Relaxed point defects in Ba3Mo2O9 (R-3c)

Each is one defect in a periodic cell, named by the atoms that it adds and removes. Nearby atoms may have rearranged, and its site needn't be the most stable one. Unless it was free, the lattice is the bulk crystal's, which may come from another functional.

One interstitial Fe atom (Ba12FeMo8O36), loosely relaxed in r2SCAN:
57
Lattice="-5.0657 -8.774 0 -10.1313 0 0 0 -5.8493 -9.2916" pbc="T T T"
Fe -10.126 -5.846 -9.286
Mo -5.055 -8.776 -8.987
Ba -13.464 -11.703 -8.157
O -5.88 -10.178 -8.233
Ba -8.452 -8.815 -8.153
O -3.432 -8.779 -8.222
O -5.869 -7.364 -8.234
Ba -3.415 -5.808 -8.154
O -5.843 -13.234 -8.064
O -10.875 -12.986 -8.116
O -8.646 -11.696 -8.11
O -10.878 -10.417 -8.121
O -10.914 -7.238 -8.064
O -8.546 -5.846 -8.058
Mo -10.15 -5.852 -7.011
Mo -10.131 -11.7 -6.646
O -11.761 -11.713 -5.885
O -9.338 -10.281 -5.883
O -4.243 -4.327 -5.88
Ba -6.742 -11.662 -5.848
O -4.251 -10.222 -5.751
Ba -11.861 -8.783 -5.842
O -6.738 -8.77 -5.769
O -4.235 -7.338 -5.756
Ba -6.741 -5.877 -5.849
O -1.515 -5.835 -5.752
O -9.386 -7.145 -5.716
O -9.369 -4.565 -5.713
Mo -5.077 -8.772 -5.004
Mo -10.11 -5.845 -4.185
O -5.912 -10.204 -3.532
O -13.534 -8.785 -3.528
Ba -8.441 -8.817 -3.47
O -10.948 -7.255 -3.514
O -5.902 -7.336 -3.539
O -8.499 -5.847 -3.463
Ba -3.403 -5.827 -3.478
O -10.951 -4.44 -3.513
Ba -8.412 -2.899 -3.469
O -10.926 -10.281 -3.408
O -5.893 -4.319 -3.413
O -3.449 -2.94 -3.409
Mo -5.071 -2.924 -2.632
Mo -5.062 -8.771 -2.514
Ba -11.866 -8.816 -1.162
O -6.583 -8.772 -1.21
O -4.305 -7.452 -1.221
Ba -6.695 -5.87 -1.158
O -4.33 -4.214 -1.171
O -6.552 -2.912 -1.175
Ba -1.702 -2.853 -1.161
O -4.307 -1.64 -1.169
O -9.372 -1.313 -1.213
O -9.332 -7.25 -1.064
O -11.756 -5.841 -1.079
O -9.318 -4.442 -1.07
Mo -10.14 -5.84 -0.3

One interstitial Fe atom (Ba12FeMo8O36, charge -2), loosely relaxed in r2SCAN:
57
Lattice="-5.0657 -8.774 0 -10.1313 0 0 0 -5.8493 -9.2916" pbc="T T T"
Fe -14.472 -13.763 -9.159
Mo -5.108 -8.731 -8.99
O -3.442 -8.759 -8.283
O -5.865 -10.145 -8.183
Ba -8.542 -8.794 -8.198
O -5.778 -7.282 -8.193
Ba -3.306 -5.829 -8.179
O -5.916 -13.206 -8.148
O -10.909 -12.949 -8.104
O -8.64 -11.721 -8.082
O -10.85 -10.396 -8.091
O -8.403 -6.128 -8.119
Ba -13.39 -11.456 -7.939
O -11.041 -7.348 -7.888
Mo -10.12 -5.911 -7.219
Mo -10.043 -11.692 -6.626
O -11.678 -11.679 -5.856
O -9.249 -10.288 -5.852
O -6.651 -8.745 -5.851
Ba -6.789 -5.839 -5.852
O -9.324 -4.576 -5.859
O -4.236 -4.372 -5.873
Ba -6.655 -11.756 -5.85
O -4.16 -10.17 -5.653
Ba -11.805 -8.721 -5.684
O -4.152 -7.422 -5.665
O -9.355 -7.156 -5.713
O -1.48 -5.782 -5.729
Mo -5.126 -8.783 -4.919
Mo -10.113 -5.831 -4.308
O -5.811 -10.086 -3.595
O -5.828 -7.52 -3.57
O -8.474 -5.819 -3.553
O -10.87 -4.379 -3.562
Ba -8.354 -8.754 -3.484
O -10.936 -7.212 -3.497
Ba -3.418 -5.889 -3.515
O -3.412 -2.918 -3.469
O -10.923 -10.277 -3.38
O -5.885 -4.302 -3.374
Ba -8.46 -2.836 -3.4
O -13.662 -8.739 -3.312
Mo -4.996 -2.917 -2.639
Mo -5.011 -8.719 -1.914
O -4.589 -6.914 -1.414
O -6.794 -8.81 -1.327
O -9.453 -1.606 -1.279
Ba -11.761 -8.821 -1.208
O -4.333 -4.128 -1.189
Ba -1.701 -2.831 -1.192
O -4.326 -1.598 -1.204
O -11.831 -5.803 -1.067
Ba -6.84 -5.771 -1.133
O -6.57 -2.882 -1.105
O -9.38 -7.249 -1.042
O -9.354 -4.478 -1.041
Mo -10.228 -5.859 -0.278

One interstitial Fe atom (Ba12FeMo8O36, charge -1, atomic moments summing to 2.9 μB), loosely relaxed in r2SCAN:
57
Lattice="-5.0657 -8.774 0 -10.1313 0 0 0 -5.8493 -9.2916" pbc="T T T"
Mo -5.044 -8.76 -8.994
O -5.89 -10.15 -8.247
O -3.424 -8.78 -8.225
O -5.855 -7.344 -8.248
O -5.804 -13.125 -8.065
O -10.872 -12.999 -8.078
Ba -13.485 -11.712 -8.121
O -8.645 -11.705 -8.083
O -10.877 -10.435 -8.085
Ba -8.455 -8.807 -8.121
O -10.872 -7.341 -8.058
O -8.52 -5.842 -8.075
Ba -3.384 -5.805 -8.109
Mo -10.173 -5.85 -6.969
Mo -10.143 -11.709 -6.617
O -11.772 -11.714 -5.857
O -9.335 -10.291 -5.865
Ba -6.8 -5.877 -5.856
O -4.251 -4.335 -5.857
Ba -6.731 -11.693 -5.843
O -4.271 -10.216 -5.798
Ba -11.825 -8.757 -5.834
O -6.745 -8.767 -5.827
O -4.262 -7.332 -5.801
O -1.544 -5.847 -5.731
O -9.398 -7.156 -5.603
O -9.384 -4.56 -5.613
Mo -5.089 -8.767 -5.045
Mo -10.076 -5.858 -4.14
O -5.932 -10.193 -3.593
O -13.531 -8.782 -3.61
O -5.928 -7.346 -3.604
Ba -8.42 -8.817 -3.452
O -10.963 -7.255 -3.456
Ba -3.387 -5.834 -3.503
O -10.97 -4.454 -3.477
Ba -8.428 -2.892 -3.48
O -10.927 -10.28 -3.408
O -8.489 -5.847 -3.353
O -5.897 -4.322 -3.414
O -3.454 -2.943 -3.403
Mo -5.041 -8.764 -2.576
Mo -5.08 -2.93 -2.635
O -4.26 -7.388 -1.391
O -9.328 -1.37 -1.377
O -6.638 -8.769 -1.305
Ba -11.848 -8.801 -1.168
Ba -6.688 -5.858 -1.15
O -4.326 -4.207 -1.172
O -6.55 -2.909 -1.184
Ba -1.697 -2.868 -1.174
O -4.307 -1.635 -1.173
O -9.342 -7.264 -1.018
O -11.757 -5.835 -1.026
O -9.314 -4.443 -1.028
Mo -10.134 -5.842 -0.264
Fe -5.077 -8.774 -0.031

One interstitial Fe atom (Ba12FeMo8O36, charge +1, atomic moments summing to 2.9 μB), loosely relaxed in r2SCAN:
57
Lattice="-5.0657 -8.774 0 -10.1313 0 0 0 -5.8493 -9.2916" pbc="T T T"
Mo -5.088 -8.769 -9.02
O -5.893 -10.182 -8.261
O -5.908 -7.364 -8.259
O -3.467 -8.787 -8.248
Ba -3.428 -5.79 -8.16
O -10.869 -12.988 -8.092
O -8.652 -11.69 -8.095
Ba -13.444 -11.636 -8.063
O -10.884 -10.411 -8.091
Ba -8.454 -8.851 -8.135
O -10.99 -7.272 -8.007
O -8.574 -5.703 -7.988
O -5.911 -13.221 -7.922
Mo -10.188 -5.987 -6.973
Mo -10.108 -11.717 -6.631
O -11.747 -11.715 -5.867
O -9.314 -10.302 -5.865
O -6.696 -8.82 -5.854
O -4.222 -7.379 -5.931
O -4.24 -4.355 -5.869
Ba -6.738 -11.73 -5.791
Ba -11.789 -8.82 -5.763
O -9.331 -7.214 -5.75
Ba -6.807 -5.804 -5.846
O -4.269 -10.21 -5.744
O -1.506 -5.881 -5.646
O -9.417 -4.6 -5.605
Mo -5.07 -8.713 -5.15
Mo -10.121 -5.804 -4.144
O -5.773 -7.523 -3.701
O -13.688 -8.802 -3.63
O -5.87 -10.136 -3.531
Ba -8.417 -8.79 -3.495
O -10.922 -7.282 -3.523
O -8.477 -5.897 -3.462
Ba -3.412 -5.873 -3.487
Ba -8.384 -2.906 -3.501
O -10.937 -10.293 -3.414
O -10.951 -4.459 -3.365
O -5.873 -4.336 -3.432
O -3.427 -2.935 -3.43
Mo -5.045 -2.934 -2.661
Mo -5.036 -8.901 -2.319
O -4.259 -7.343 -1.38
O -6.64 -8.645 -1.31
O -9.263 -1.388 -1.275
Ba -11.756 -8.797 -1.182
Ba -6.766 -5.766 -1.206
O -4.328 -4.202 -1.203
O -6.554 -2.921 -1.203
O -4.313 -1.631 -1.194
Ba -1.769 -2.939 -1.13
O -9.357 -7.247 -1.042
O -11.781 -5.834 -1.03
O -9.321 -4.441 -1.041
Mo -10.156 -5.835 -0.273
Fe -5.039 -8.388 0.001

One interstitial Fe atom (Ba12FeMo8O36, charge +3, atomic moments summing to 1 μB), loosely relaxed in r2SCAN:
57
Lattice="-5.0657 -8.774 0 -10.1313 0 0 0 -5.8493 -9.2916" pbc="T T T"
Mo -5.066 -8.775 -8.986
Ba -13.442 -11.679 -8.179
O -5.874 -10.18 -8.207
Ba -8.455 -8.845 -8.177
O -3.445 -8.771 -8.207
O -5.877 -7.372 -8.21
Ba -3.434 -5.798 -8.177
O -5.821 -13.313 -8.114
O -10.874 -12.988 -8.123
O -8.641 -11.695 -8.125
O -10.878 -10.41 -8.125
O -10.862 -7.165 -8.125
O -8.61 -5.818 -8.101
Mo -10.117 -5.853 -6.903
Mo -10.129 -11.699 -6.66
O -11.757 -11.709 -5.89
Ba -6.821 -11.685 -5.854
O -9.326 -10.283 -5.892
Ba -11.797 -8.841 -5.852
Ba -6.708 -5.788 -5.852
O -4.24 -4.329 -5.89
O -4.261 -10.195 -5.78
O -6.703 -8.751 -5.801
O -4.223 -7.354 -5.803
O -9.387 -7.161 -5.734
O -1.497 -5.829 -5.739
O -9.364 -4.562 -5.714
Mo -5.065 -8.757 -5.163
Mo -10.134 -5.844 -4.13
O -5.845 -10.07 -3.565
O -13.703 -8.791 -3.553
O -5.804 -7.471 -3.572
O -10.972 -7.263 -3.511
O -8.495 -5.872 -3.492
O -10.942 -4.422 -3.49
O -10.958 -10.293 -3.401
Ba -8.496 -8.826 -3.446
Ba -3.405 -5.789 -3.434
O -5.872 -4.339 -3.4
Ba -8.368 -2.938 -3.443
O -3.44 -2.912 -3.404
Mo -5.066 -2.923 -2.632
Mo -5.086 -8.794 -2.39
O -6.589 -8.786 -1.19
O -4.341 -7.455 -1.172
O -4.321 -4.211 -1.168
O -6.557 -2.926 -1.167
O -4.323 -1.632 -1.168
O -9.374 -1.305 -1.175
Ba -11.765 -8.82 -1.119
O -9.326 -7.248 -1.083
O -11.757 -5.851 -1.084
Ba -6.74 -5.781 -1.116
O -9.325 -4.44 -1.084
Ba -1.763 -2.945 -1.11
Mo -10.135 -5.844 -0.306
Fe -5.066 -8.763 -0.001
